Relaxed point defects in KNbS2 (P63/mmc)

Each is one defect in a periodic cell, named by the atoms that it adds and removes. Nearby atoms may have rearranged, and its site needn't be the most stable one. Unless it was free, the lattice is the bulk crystal's, which may come from another functional.

One interstitial Nb atom (K18Nb19S36, charge +2, atomic moments summing to 0.8 μB), loosely relaxed in r2SCAN+rVV10:
73
Lattice="10.3402 0 0 5.1701 8.9549 0 0 0 15.4846" pbc="T T T"
K 6.847 0.05 0.004
K 3.449 5.968 0.001
S 4.041 1.958 2.045
Nb 1.944 1.177 2.078
S 10.065 2.031 2.315
S 6.788 7.769 2.28
S 13.71 7.914 2.337
S 6.949 2.003 2.375
S 12.024 4.912 2.371
S 5.178 4.971 2.35
S 8.586 4.974 2.372
S 10.335 7.878 2.356
Nb 5.237 3.005 3.897
Nb 6.858 5.932 3.928
Nb 10.318 5.939 3.915
Nb 13.755 5.924 3.885
Nb 8.597 8.867 3.873
Nb 12.03 8.928 3.893
Nb 15.384 8.916 3.863
Nb 8.553 3.007 3.955
Nb 11.884 2.974 3.969
S 3.428 1.989 5.325
S 13.746 7.918 5.415
S 6.851 7.957 5.404
S 10.236 1.935 5.464
S 6.868 1.959 5.465
S 5.138 4.973 5.452
S 8.593 4.996 5.472
S 12.047 5.012 5.482
S 10.366 7.927 5.452
K 3.439 0.022 7.719
K 1.724 2.962 7.73
K 5.133 2.974 7.735
K 8.598 2.993 7.768
K 6.873 5.997 7.754
K 10.335 5.978 7.772
K 13.783 5.977 7.764
K 12.071 8.942 7.761
K 15.495 8.932 7.756
S 5.175 0.998 10.047
S 3.448 3.997 10.045
S 6.9 3.997 10.024
S 10.361 3.989 10.04
S 8.627 6.989 10.043
S 1.727 0.999 10.058
S 8.626 0.991 10.057
S 5.165 6.986 10.061
S 12.073 6.98 10.063
Nb 0.014 0.018 11.599
Nb 3.456 0.018 11.585
Nb 6.902 0.014 11.587
Nb 1.739 2.996 11.579
Nb 5.192 3.007 11.554
Nb 8.633 2.998 11.552
Nb 6.903 5.991 11.555
Nb 10.359 5.987 11.571
Nb 13.795 5.991 11.585
S 1.733 1.013 13.139
S 5.186 1.031 13.096
S 8.607 1.02 13.11
S 3.478 4.001 13.083
S 6.929 4.006 13.056
S 10.33 3.998 13.083
S 8.624 6.943 13.084
S 5.181 6.959 13.116
S 12.064 6.976 13.141
K 5.321 3.125 15.294
K 12.077 3.207 15.273
K 8.75 8.816 15.28
K 8.613 3.024 15.398
K 6.913 5.941 15.405
K 15.399 8.912 15.368
K 10.33 5.949 15.481

One interstitial S atom (K18Nb18S37, charge +2), loosely relaxed in r2SCAN+rVV10:
73
Lattice="10.3402 0 0 5.1701 8.9549 0 0 0 15.4846" pbc="T T T"
K 6.948 0.01 -0.001
S 9.562 1.256 2.181
S 10.578 3 2.161
S 6.724 2.024 2.348
S 8.508 5.096 2.342
S 10.307 7.972 2.334
S 3.455 2.007 2.355
S 5.153 4.985 2.393
S 12.148 5.107 2.386
S 13.71 7.81 2.391
S 6.883 7.938 2.356
Nb 8.532 3.031 3.769
Nb 3.418 0.006 3.888
Nb 5.132 2.999 3.929
Nb 1.865 3.066 3.936
Nb 6.869 5.98 3.926
Nb 10.316 6.023 3.894
Nb 5.168 8.76 3.938
Nb 11.994 8.931 3.894
Nb 3.462 5.948 3.988
S 10.341 1.984 5.278
S 6.91 1.985 5.399
S 8.633 4.963 5.41
S 10.301 7.974 5.432
S 3.466 1.96 5.478
S 5.199 4.957 5.503
S 12.028 5.013 5.478
S 6.929 7.944 5.487
S 13.732 7.959 5.481
K 8.656 2.964 7.743
K 6.876 0.011 7.793
K 10.346 0.028 7.765
K 5.202 2.958 7.801
K 12.043 2.966 7.764
K 3.458 5.963 7.81
K 6.931 5.954 7.805
K 10.33 5.984 7.799
K 8.634 8.948 7.82
S 1.75 0.985 10.077
S 5.193 0.979 10.095
S 8.631 0.987 10.078
S 3.466 3.966 10.061
S 6.927 3.965 10.071
S 10.358 3.977 10.079
S 5.196 6.961 10.062
S 8.645 6.959 10.095
S 12.068 6.967 10.084
Nb 1.752 2.983 11.599
Nb 5.201 2.98 11.599
Nb 8.646 2.978 11.61
Nb 3.466 5.971 11.587
Nb 6.923 5.963 11.6
Nb 10.366 5.964 11.625
Nb 5.195 8.948 11.598
Nb 8.649 8.947 11.623
Nb 12.09 8.951 11.625
S 1.75 0.984 13.125
S 8.649 0.985 13.146
S 3.487 3.991 13.106
S 6.906 3.977 13.128
S 10.367 3.962 13.146
S 5.185 6.933 13.107
S 5.194 0.996 13.161
S 8.632 6.95 13.161
S 12.088 6.956 13.156
K 1.888 2.974 15.312
K 5.267 8.829 15.314
K 5.171 3.014 15.446
K 8.556 3.013 15.395
K 3.476 5.955 15.431
K 6.87 5.956 15.443
K 10.36 5.917 15.478
K 8.646 8.938 15.467

One interstitial S atom (K18Nb18S37, charge -2), loosely relaxed in r2SCAN+rVV10:
73
Lattice="10.3402 0 0 5.1701 8.9549 0 0 0 15.4846" pbc="T T T"
K 11.56 3.218 0.088
K 5.795 3.33 0.128
K 8.583 8.486 0.07
S 8.604 4.959 2.327
S 13.768 7.939 2.341
S 6.9 1.95 2.416
S 10.314 1.951 2.41
S 5.148 4.988 2.416
S 12.055 4.97 2.408
S 6.861 7.949 2.407
S 10.335 7.949 2.405
S 3.428 1.97 2.515
Nb 8.601 2.979 3.924
Nb 6.888 5.949 3.924
Nb 10.316 5.95 3.92
Nb 13.766 5.968 3.929
Nb 12.059 8.923 3.929
Nb 15.475 8.925 3.929
Nb 3.428 0.007 3.961
Nb 1.724 2.954 3.959
Nb 5.138 2.958 3.955
S 3.44 1.983 5.532
S 6.893 1.973 5.466
S 10.316 1.971 5.467
S 5.162 4.972 5.466
S 8.605 4.962 5.451
S 12.046 4.968 5.467
S 6.872 7.94 5.468
S 10.33 7.94 5.468
S 13.772 7.944 5.464
K 8.617 2.987 7.745
K 3.444 5.964 7.743
K 6.897 5.968 7.745
K 10.332 5.965 7.745
K 12.058 8.953 7.745
K 15.506 8.951 7.746
K 5.192 2.993 7.755
K 12.041 2.984 7.755
K 8.608 8.938 7.756
S 1.726 0.999 10.026
S 5.169 1.002 10.014
S 8.622 1.001 10.017
S 3.45 3.978 10.007
S 6.91 3.993 10.017
S 10.347 3.988 10.022
S 5.176 6.972 10.016
S 8.624 6.978 10.024
S 12.069 6.972 10.013
Nb 6.901 0.007 11.544
Nb 8.633 2.989 11.549
Nb 3.454 5.979 11.538
Nb 6.901 5.992 11.549
Nb 0.004 0.006 11.556
Nb 3.454 0.019 11.571
Nb 1.736 2.993 11.565
Nb 5.183 2.998 11.553
Nb 10.358 5.988 11.551
S 3.462 4.007 13.042
S 1.701 0.991 13.088
S 5.2 1.003 13.059
S 8.615 0.994 13.12
S 6.941 4.013 13.064
S 10.318 4.012 13.073
S 8.629 6.942 13.078
S 5.163 6.966 13.12
S 12.082 6.975 13.118
S 3.553 2.124 15.264
K 0.076 0.04 15.474
K 6.726 0.088 15.469
K 8.649 2.924 15.46
K 3.443 5.732 15.469
K 6.869 6.041 15.463
K 10.389 6.013 15.471

One interstitial S atom (K18Nb18S37, charge +1, atomic moments summing to 0.8 μB), loosely relaxed in r2SCAN+rVV10:
73
Lattice="10.3402 0 0 5.1701 8.9549 0 0 0 15.4846" pbc="T T T"
K 6.957 0.012 0.018
K 10.363 5.908 0.012
K 8.651 8.937 0.001
S 9.558 1.253 2.121
S 10.584 2.999 2.106
S 10.309 7.967 2.346
S 3.448 2.015 2.36
S 6.727 2.015 2.36
S 5.154 4.983 2.398
S 8.514 5.093 2.354
S 12.148 5.108 2.392
S 13.707 7.808 2.397
S 6.871 7.945 2.362
Nb 8.552 3.017 3.758
Nb 3.414 0.009 3.89
Nb 5.127 2.994 3.935
Nb 1.842 3.086 3.938
Nb 6.868 5.986 3.932
Nb 10.319 6.011 3.905
Nb 5.138 8.771 3.94
Nb 12.001 8.93 3.907
Nb 3.459 5.951 3.995
S 10.333 1.989 5.27
S 6.908 1.996 5.406
S 8.618 4.955 5.416
S 10.297 7.975 5.438
S 3.451 1.966 5.479
S 5.199 4.958 5.506
S 12.034 5.017 5.496
S 6.919 7.952 5.483
S 13.727 7.955 5.496
K 8.655 2.963 7.732
K 6.872 0.013 7.781
K 10.346 0.03 7.75
K 5.198 2.957 7.786
K 12.038 2.966 7.752
K 3.46 5.964 7.806
K 6.931 5.957 7.793
K 10.323 5.985 7.785
K 8.632 8.948 7.807
S 1.751 0.985 10.072
S 5.194 0.979 10.09
S 8.633 0.986 10.073
S 3.468 3.965 10.055
S 6.929 3.964 10.064
S 10.359 3.977 10.073
S 5.199 6.963 10.056
S 8.648 6.96 10.091
S 12.068 6.968 10.079
Nb 1.754 2.983 11.597
Nb 5.203 2.978 11.597
Nb 8.647 2.978 11.61
Nb 3.467 5.971 11.584
Nb 6.925 5.962 11.599
Nb 10.367 5.963 11.625
Nb 5.197 8.947 11.597
Nb 8.651 8.947 11.622
Nb 12.091 8.951 11.625
S 1.754 0.983 13.125
S 8.651 0.984 13.149
S 3.493 3.994 13.107
S 6.906 3.978 13.131
S 10.37 3.961 13.149
S 5.187 6.928 13.108
S 5.197 0.996 13.167
S 8.634 6.949 13.167
S 12.09 6.955 13.162
K 1.912 2.97 15.308
K 5.284 8.813 15.311
K 8.55 3.018 15.4
K 3.478 5.955 15.448
K 5.176 3.012 15.464
K 6.875 5.954 15.463

One interstitial S atom (K18Nb18S37, charge -1, atomic moments summing to 0.7 μB), relaxed in r2SCAN+rVV10:
73
Lattice="10.3402 0 0 5.1701 8.9549 0 0 0 15.4846" pbc="T T T"
K 6.757 0.061 0.003
K 3.446 5.73 0.007
K 5.166 8.935 0.004
K 5.954 3.41 0.094
S 3.647 2.273 0.268
S 8.593 4.946 2.31
S 13.757 7.926 2.335
S 6.893 1.943 2.401
S 10.325 1.949 2.381
S 5.151 4.98 2.403
S 12.042 4.951 2.38
S 10.315 7.946 2.374
S 6.874 7.955 2.375
S 3.437 1.982 2.531
Nb 5.16 2.968 3.947
Nb 8.601 2.961 3.903
Nb 12.046 2.961 3.94
Nb 10.311 5.944 3.895
Nb 6.881 5.952 3.902
Nb 13.759 5.954 3.91
Nb 8.598 8.943 3.94
Nb 12.048 8.915 3.91
Nb 15.476 8.919 3.905
S 10.312 1.958 5.448
S 8.602 4.955 5.427
S 12.036 4.967 5.45
S 6.868 7.939 5.447
S 10.325 7.93 5.449
S 13.767 7.936 5.444
S 3.438 1.981 5.504
S 6.899 1.96 5.454
S 5.161 4.979 5.455
K 5.181 2.985 7.747
K 8.616 2.979 7.739
K 12.045 2.974 7.747
K 3.436 5.952 7.744
K 6.896 5.97 7.739
K 10.328 5.965 7.739
K 8.604 8.95 7.749
K 12.047 8.946 7.744
K 15.503 8.944 7.743
S 1.717 0.995 10.05
S 5.165 1.002 10.041
S 8.615 0.978 10.031
S 3.446 3.97 10.035
S 6.894 3.987 10.012
S 10.352 3.985 10.015
S 5.156 6.972 10.033
S 8.622 6.991 10.021
S 12.079 6.975 10.031
Nb 8.628 2.982 11.533
Nb 6.897 5.994 11.539
Nb 10.356 5.992 11.542
Nb 3.449 0.018 11.588
Nb 6.891 0.006 11.576
Nb 10.339 0.001 11.584
Nb 1.726 2.99 11.58
Nb 5.18 2.995 11.575
Nb 3.449 5.964 11.571
S 6.96 4.024 13.036
S 10.292 4.026 13.049
S 1.701 0.997 13.133
S 5.181 1.009 13.109
S 8.608 0.998 13.123
S 3.451 3.975 13.092
S 8.628 6.93 13.066
S 5.165 6.952 13.127
S 12.071 6.964 13.13
K 8.705 2.9 15.442
K 11.557 3.186 15.449
K 8.577 8.603 15.419
K 10.368 6.018 15.475
K 6.907 6.107 15.454

K in place of one Nb atom (K19Nb17S36, charge -2, atomic moments summing to 1.6 μB), relaxed in r2SCAN+rVV10:
72
Lattice="10.3402 0 0 5.1701 8.9549 0 0 0 15.4846" pbc="T T T"
K 3.474 0.025 0.004
K 6.877 0.024 0.006
K 1.765 2.99 0.004
K 8.575 2.989 0.002
K 3.464 5.936 0.006
K 6.88 5.926 0.002
K 10.339 5.964 0.021
K 5.165 2.975 0.05
K 0.007 0 0.191
S 10.339 2.272 2.214
S 7.137 7.812 2.215
S 13.566 7.827 2.227
S 6.899 1.98 2.343
S 5.169 4.972 2.341
S 8.627 4.978 2.309
S 12.053 4.99 2.302
S 10.35 7.935 2.299
S 3.428 1.973 2.351
K 0.017 0.008 3.871
Nb 5.165 2.975 3.871
Nb 8.6 3.079 3.87
Nb 12.053 3.095 3.87
Nb 6.965 5.898 3.871
Nb 13.713 5.906 3.87
Nb 10.338 5.964 3.87
Nb 8.712 8.88 3.87
Nb 11.974 8.907 3.87
S 3.428 1.973 5.39
S 6.899 1.98 5.397
S 5.169 4.972 5.4
S 8.627 4.978 5.432
S 12.054 4.99 5.438
S 10.35 7.935 5.441
S 10.339 2.273 5.528
S 7.137 7.812 5.526
S 13.565 7.827 5.514
K 0.007 0.001 7.55
K 3.474 0.025 7.737
K 6.877 0.024 7.735
K 1.765 2.99 7.737
K 5.165 2.974 7.69
K 8.575 2.989 7.739
K 3.464 5.936 7.735
K 6.879 5.926 7.739
K 10.339 5.964 7.72
S 1.72 0.99 10.066
S 5.176 0.998 10.077
S 8.633 0.989 10.065
S 3.457 3.979 10.077
S 6.892 3.976 10.078
S 10.345 3.978 10.073
S 5.176 6.978 10.065
S 8.62 6.965 10.072
S 12.071 6.966 10.072
Nb 0.01 0.004 11.613
Nb 3.45 0.004 11.613
Nb 6.91 0.005 11.613
Nb 1.731 2.983 11.613
Nb 5.177 2.987 11.613
Nb 8.628 2.982 11.613
Nb 3.461 5.979 11.613
Nb 6.898 5.978 11.613
Nb 10.35 5.974 11.613
S 5.176 0.998 13.148
S 3.457 3.979 13.148
S 6.892 3.976 13.147
S 1.72 0.99 13.16
S 8.633 0.989 13.16
S 10.345 3.978 13.153
S 5.176 6.978 13.16
S 8.621 6.965 13.153
S 12.071 6.965 13.153

K in place of one Nb atom (K19Nb17S36, charge -4), relaxed in r2SCAN+rVV10:
72
Lattice="10.3402 0 0 5.1701 8.9549 0 0 0 15.4846" pbc="T T T"
K 3.471 0.023 0.038
K 6.867 0.022 0.031
K 1.765 2.979 0.037
K 8.572 2.977 0.032
K 3.462 5.919 0.03
K 6.88 5.919 0.032
K 5.166 2.97 0.068
K 10.333 5.952 0.059
K 5.171 8.942 0.211
S 10.336 2.234 2.211
S 7.113 7.816 2.21
S 13.562 7.819 2.201
S 3.445 1.977 2.338
S 6.893 1.979 2.336
S 5.17 4.964 2.336
S 8.62 4.965 2.32
S 12.056 4.968 2.309
S 10.34 7.939 2.306
Nb 5.169 2.974 3.871
Nb 8.602 3.051 3.87
Nb 12.07 3.053 3.87
Nb 6.953 5.904 3.874
Nb 13.717 5.894 3.872
Nb 10.335 5.955 3.872
K 5.161 8.936 3.873
Nb 8.692 8.908 3.872
Nb 11.973 8.913 3.871
S 3.444 1.977 5.405
S 6.894 1.979 5.406
S 5.17 4.963 5.407
S 8.62 4.966 5.423
S 12.055 4.969 5.434
S 10.34 7.94 5.437
S 10.336 2.237 5.533
S 7.112 7.816 5.535
S 13.562 7.816 5.543
K 5.17 8.946 7.533
K 3.471 0.021 7.706
K 6.867 0.023 7.712
K 1.767 2.979 7.705
K 5.168 2.969 7.674
K 8.574 2.982 7.709
K 3.462 5.919 7.714
K 6.875 5.918 7.713
K 10.334 5.952 7.684
S 1.719 0.986 10.06
S 5.175 0.993 10.073
S 8.632 0.984 10.058
S 3.455 3.974 10.072
S 6.893 3.974 10.074
S 10.344 3.973 10.068
S 5.173 6.975 10.06
S 8.62 6.963 10.068
S 12.065 6.961 10.067
Nb 3.45 0.002 11.614
Nb 6.909 -0.001 11.613
Nb 1.73 2.976 11.614
Nb 5.176 2.978 11.614
Nb 8.627 2.971 11.614
Nb 3.457 5.977 11.614
Nb 6.892 5.977 11.614
Nb 10.345 5.967 11.614
Nb 5.179 8.952 11.614
S 1.718 0.986 13.167
S 5.174 0.993 13.158
S 8.632 0.983 13.168
S 3.454 3.975 13.153
S 6.893 3.974 13.155
S 10.345 3.974 13.16
S 5.173 6.973 13.169
S 8.619 6.963 13.159
S 12.065 6.962 13.16

K in place of one Nb atom (K19Nb17S36, charge -1, atomic moments summing to 0.8 μB), relaxed in r2SCAN+rVV10:
72
Lattice="10.3402 0 0 5.1701 8.9549 0 0 0 15.4846" pbc="T T T"
K 5.17 2.978 0.026
K 10.347 5.971 0.004
K 0.007 0.001 0.179
S 10.331 2.279 2.224
S 7.138 7.801 2.227
S 13.558 7.819 2.238
S 3.435 1.978 2.348
S 6.902 1.974 2.346
S 5.168 4.982 2.343
S 8.636 4.982 2.298
S 12.05 4.98 2.309
S 10.341 7.938 2.313
K 0.014 0.008 3.871
Nb 5.171 2.982 3.87
Nb 8.605 3.099 3.87
Nb 12.05 3.081 3.87
Nb 6.985 5.893 3.87
Nb 13.704 5.91 3.87
Nb 10.333 5.959 3.87
Nb 8.693 8.89 3.87
Nb 11.985 8.895 3.87
S 3.435 1.978 5.392
S 6.902 1.973 5.395
S 5.168 4.982 5.398
S 8.636 4.982 5.443
S 12.05 4.98 5.432
S 10.341 7.938 5.427
S 10.331 2.279 5.517
S 7.138 7.801 5.513
S 13.557 7.818 5.503
K 0.007 0.001 7.562
K 5.169 2.978 7.714
K 10.347 5.971 7.736
K 3.471 0.022 7.753
K 6.875 0.019 7.752
K 1.76 2.99 7.755
K 8.578 2.989 7.761
K 3.46 5.937 7.755
K 6.883 5.93 7.762
S 1.719 0.989 10.067
S 5.176 0.998 10.078
S 8.633 0.988 10.066
S 3.456 3.978 10.079
S 6.893 3.976 10.081
S 10.345 3.98 10.074
S 5.175 6.978 10.066
S 8.622 6.965 10.074
S 12.071 6.966 10.074
Nb 0.009 0.004 11.613
Nb 3.45 0.004 11.613
Nb 6.91 0.005 11.613
Nb 1.73 2.983 11.613
Nb 5.177 2.986 11.613
Nb 8.629 2.981 11.613
Nb 3.461 5.979 11.613
Nb 6.898 5.979 11.613
Nb 10.35 5.974 11.613
S 5.176 0.998 13.147
S 3.456 3.978 13.146
S 6.893 3.976 13.144
S 1.719 0.989 13.159
S 8.633 0.988 13.16
S 10.346 3.979 13.151
S 5.175 6.978 13.159
S 8.622 6.965 13.151
S 12.071 6.966 13.151
K 3.471 0.022 15.472
K 6.875 0.018 15.473
K 1.76 2.989 15.47
K 8.578 2.989 15.464
K 3.46 5.937 15.47
K 6.883 5.93 15.463

K in place of one Nb atom (K19Nb17S36, charge -3, atomic moments summing to 0.8 μB), relaxed in r2SCAN+rVV10:
72
Lattice="10.3402 0 0 5.1701 8.9549 0 0 0 15.4846" pbc="T T T"
K 3.471 0.031 0.03
K 6.867 0.03 0.023
K 1.764 2.984 0.03
K 8.581 2.99 0.023
K 3.461 5.925 0.021
K 6.885 5.929 0.023
K 5.177 2.986 0.063
K 10.349 5.972 0.051
K 5.17 8.949 0.213
S 10.334 2.241 2.218
S 7.116 7.819 2.216
S 13.553 7.818 2.205
S 3.455 1.99 2.336
S 6.9 1.984 2.336
S 5.172 4.981 2.337
S 8.632 4.976 2.311
S 12.054 4.967 2.311
S 10.335 7.95 2.312
Nb 5.178 2.987 3.87
Nb 8.604 3.072 3.87
Nb 12.076 3.05 3.87
Nb 6.972 5.905 3.871
Nb 13.71 5.901 3.87
Nb 10.336 5.96 3.87
Nb 8.685 8.927 3.87
Nb 11.975 8.918 3.87
K 15.494 8.935 3.871
S 3.455 1.99 5.404
S 6.9 1.983 5.404
S 5.172 4.981 5.404
S 8.632 4.977 5.43
S 12.054 4.967 5.429
S 10.335 7.95 5.429
S 10.335 2.242 5.522
S 7.116 7.819 5.525
S 13.552 7.817 5.536
K 5.17 8.949 7.529
K 3.471 0.03 7.71
K 6.867 0.029 7.718
K 1.765 2.984 7.71
K 5.178 2.984 7.677
K 8.581 2.991 7.717
K 3.462 5.925 7.719
K 6.885 5.928 7.719
K 10.349 5.971 7.689
S 1.719 0.99 10.065
S 5.175 1 10.077
S 8.632 0.991 10.065
S 3.456 3.977 10.077
S 6.896 3.978 10.078
S 10.348 3.981 10.071
S 5.176 6.976 10.065
S 8.624 6.967 10.07
S 12.072 6.967 10.071
Nb 0.009 0.004 11.613
Nb 3.45 0.005 11.613
Nb 6.909 0.006 11.613
Nb 1.73 2.983 11.613
Nb 5.179 2.988 11.613
Nb 8.631 2.984 11.613
Nb 3.461 5.978 11.613
Nb 6.901 5.98 11.613
Nb 10.352 5.975 11.613
S 5.175 1 13.149
S 3.456 3.977 13.149
S 6.896 3.978 13.147
S 1.719 0.989 13.16
S 8.632 0.99 13.161
S 10.348 3.981 13.155
S 5.177 6.976 13.161
S 8.624 6.967 13.155
S 12.073 6.967 13.154

K in place of one S atom (K19Nb18S35, charge +1), relaxed in r2SCAN+rVV10:
72
Lattice="10.3402 0 0 5.1701 8.9549 0 0 0 15.4846" pbc="T T T"
K 3.471 0.011 0.018
K 6.868 0.007 0.019
K 5.17 2.981 0.03
K 6.917 6.007 0.033
K 10.342 6.019 0.016
K 13.771 6.003 0.034
K 10.323 2.02 1.503
S 6.985 2.012 2.349
S 5.175 4.996 2.316
S 6.841 8.056 2.349
S 13.837 8.055 2.347
S 3.358 2.013 2.352
S 8.658 4.907 2.35
S 12.024 4.912 2.352
S 10.336 7.973 2.363
Nb 3.412 0.027 3.894
Nb 6.913 0.026 3.891
Nb 5.169 3 3.864
Nb 10.333 5.948 3.894
Nb 6.896 5.989 3.865
Nb 13.785 5.988 3.864
Nb 10.342 0.013 4.016
Nb 8.616 3.004 4.017
Nb 12.052 2.995 4.015
S 5.172 4.995 5.387
S 10.333 7.971 5.408
S 3.479 2.014 5.452
S 6.862 2.007 5.454
S 10.339 2.006 5.501
S 8.592 5.016 5.459
S 12.087 5.016 5.453
S 6.902 7.947 5.459
S 13.772 7.951 5.454
K 3.451 0.024 7.761
K 6.886 0.018 7.76
K 10.339 0.025 7.774
K 5.173 3.023 7.757
K 8.619 3.005 7.774
K 12.065 3.009 7.773
K 3.464 5.986 7.757
K 6.881 5.987 7.761
K 10.344 5.995 7.762
S 1.729 1.019 10.094
S 5.172 1 10.08
S 8.615 1.018 10.094
S 3.441 4.001 10.056
S 6.906 4.001 10.056
S 10.343 4.007 10.094
S 5.173 7.001 10.056
S 8.638 7.001 10.08
S 12.05 6.998 10.08
Nb 3.453 0.03 11.632
Nb 6.9 0.028 11.632
Nb 10.347 0.023 11.62
Nb 5.177 3.006 11.577
Nb 8.618 3.016 11.62
Nb 12.075 3.016 11.62
Nb 6.907 6.004 11.578
Nb 10.348 5.996 11.632
Nb 13.788 6.003 11.578
S 3.504 4.035 13.098
S 6.84 4.037 13.095
S 5.173 6.927 13.098
S 1.718 1.024 13.177
S 5.173 1.034 13.161
S 8.626 1.024 13.176
S 10.342 3.994 13.176
S 8.608 6.983 13.163
S 12.08 6.981 13.163
K 1.973 3.155 15.278
K 8.36 3.158 15.271
K 5.17 8.69 15.276

K in place of one S atom (K19Nb18S35, charge -1, atomic moments summing to 1.7 μB), relaxed in r2SCAN+rVV10:
72
Lattice="10.3402 0 0 5.1701 8.9549 0 0 0 15.4846" pbc="T T T"
K 5.167 2.971 0.071
K 6.922 5.984 0.081
K 10.341 5.988 0.058
K 13.771 5.975 0.076
K 8.632 8.949 0.057
K 12.039 8.941 0.057
K 10.323 1.921 1.688
S 3.381 2 2.339
S 6.957 1.995 2.338
S 8.645 4.912 2.349
S 12.037 4.92 2.343
S 5.175 4.982 2.333
S 6.847 8.022 2.349
S 13.823 8.019 2.343
S 10.332 7.958 2.36
Nb 3.427 0.008 3.898
Nb 6.89 0 3.895
Nb 5.165 2.977 3.884
Nb 10.335 5.95 3.898
Nb 6.899 5.975 3.887
Nb 13.776 5.973 3.886
Nb 1.774 3.018 4.006
Nb 8.553 3.016 4.008
Nb 5.163 8.878 4.022
S 10.339 1.992 5.438
S 5.17 4.977 5.407
S 10.33 7.956 5.418
S 3.492 1.972 5.474
S 6.843 1.965 5.47
S 8.606 5.022 5.471
S 12.069 5.026 5.475
S 6.934 7.927 5.475
S 13.733 7.93 5.475
K 10.336 0.008 7.726
K 5.171 3.002 7.735
K 8.623 2.976 7.724
K 12.055 2.98 7.726
K 3.463 5.959 7.736
K 6.878 5.958 7.736
K 10.338 5.979 7.738
K 12.044 8.946 7.74
K 8.624 8.951 7.739
S 1.725 0.993 10.088
S 5.171 0.981 10.083
S 8.615 0.991 10.088
S 3.44 3.972 10.061
S 6.905 3.972 10.06
S 10.341 3.98 10.087
S 5.173 6.972 10.059
S 8.633 6.973 10.081
S 12.053 6.97 10.082
Nb 3.451 0.004 11.63
Nb 6.898 0.001 11.63
Nb 1.731 2.988 11.621
Nb 5.176 2.982 11.591
Nb 8.619 2.988 11.621
Nb 3.447 5.972 11.589
Nb 6.907 5.973 11.588
Nb 10.346 5.971 11.629
Nb 5.175 8.952 11.62
S 3.488 4.001 13.119
S 6.854 4.003 13.117
S 5.174 6.905 13.11
S 1.719 0.996 13.175
S 5.172 1.005 13.169
S 8.621 0.995 13.175
S 10.341 3.974 13.172
S 8.609 6.958 13.167
S 12.077 6.956 13.168
K 1.922 3.111 15.346
K 8.405 3.113 15.341
K 5.166 8.684 15.315

K in place of one S atom (K19Nb18S35, charge -3), relaxed in r2SCAN+rVV10:
72
Lattice="10.3402 0 0 5.1701 8.9549 0 0 0 15.4846" pbc="T T T"
K 10.35 6.007 0.048
K 3.464 0.024 0.052
K 6.861 0.004 0.052
K 5.162 3.009 0.064
K 6.934 6.016 0.078
K 13.776 5.986 0.069
K 10.267 1.963 1.658
S 3.376 2.026 2.335
S 6.958 2.018 2.329
S 8.648 4.916 2.347
S 12.04 4.92 2.335
S 5.178 5.002 2.334
S 6.842 8.044 2.344
S 13.825 8.034 2.332
S 10.329 7.972 2.376
Nb 3.409 0.042 3.909
Nb 6.898 0.025 3.906
Nb 5.167 2.998 3.887
Nb 10.341 5.939 3.908
Nb 6.903 5.997 3.886
Nb 13.778 5.992 3.885
Nb 1.776 3.034 4.002
Nb 8.55 3.039 4.006
Nb 5.169 8.906 4.002
S 10.339 2.014 5.432
S 5.172 4.999 5.412
S 10.324 7.969 5.413
S 3.491 1.998 5.487
S 6.845 1.98 5.477
S 8.595 5.04 5.475
S 12.079 5.04 5.482
S 6.922 7.946 5.471
S 13.739 7.957 5.473
K 3.451 0.014 7.731
K 6.875 0.009 7.734
K 10.333 0.034 7.714
K 5.178 3.026 7.732
K 8.622 3.001 7.715
K 12.06 3.004 7.72
K 3.47 5.989 7.731
K 6.881 5.988 7.736
K 10.341 6.001 7.729
S 3.447 4.002 10.041
S 6.908 4.006 10.041
S 5.182 6.997 10.039
S 1.733 1.021 10.061
S 5.183 1.01 10.062
S 8.627 1.022 10.066
S 10.351 4.006 10.059
S 8.649 7.003 10.06
S 12.066 6.997 10.061
Nb 0.014 0.019 11.6
Nb 3.455 0.038 11.612
Nb 6.906 0.028 11.611
Nb 5.179 3.01 11.576
Nb 8.623 3.022 11.6
Nb 12.07 3.011 11.599
Nb 6.916 6.007 11.575
Nb 10.359 5.989 11.613
Nb 13.795 6.001 11.577
S 3.49 4.027 13.112
S 6.856 4.038 13.103
S 5.183 6.936 13.106
S 1.723 1.02 13.171
S 5.18 1.037 13.169
S 8.625 1.021 13.176
S 10.344 4 13.169
S 8.623 6.99 13.165
S 12.085 6.987 13.169
K 1.903 3.107 15.342
K 8.391 3.135 15.313
K 5.165 8.716 15.31
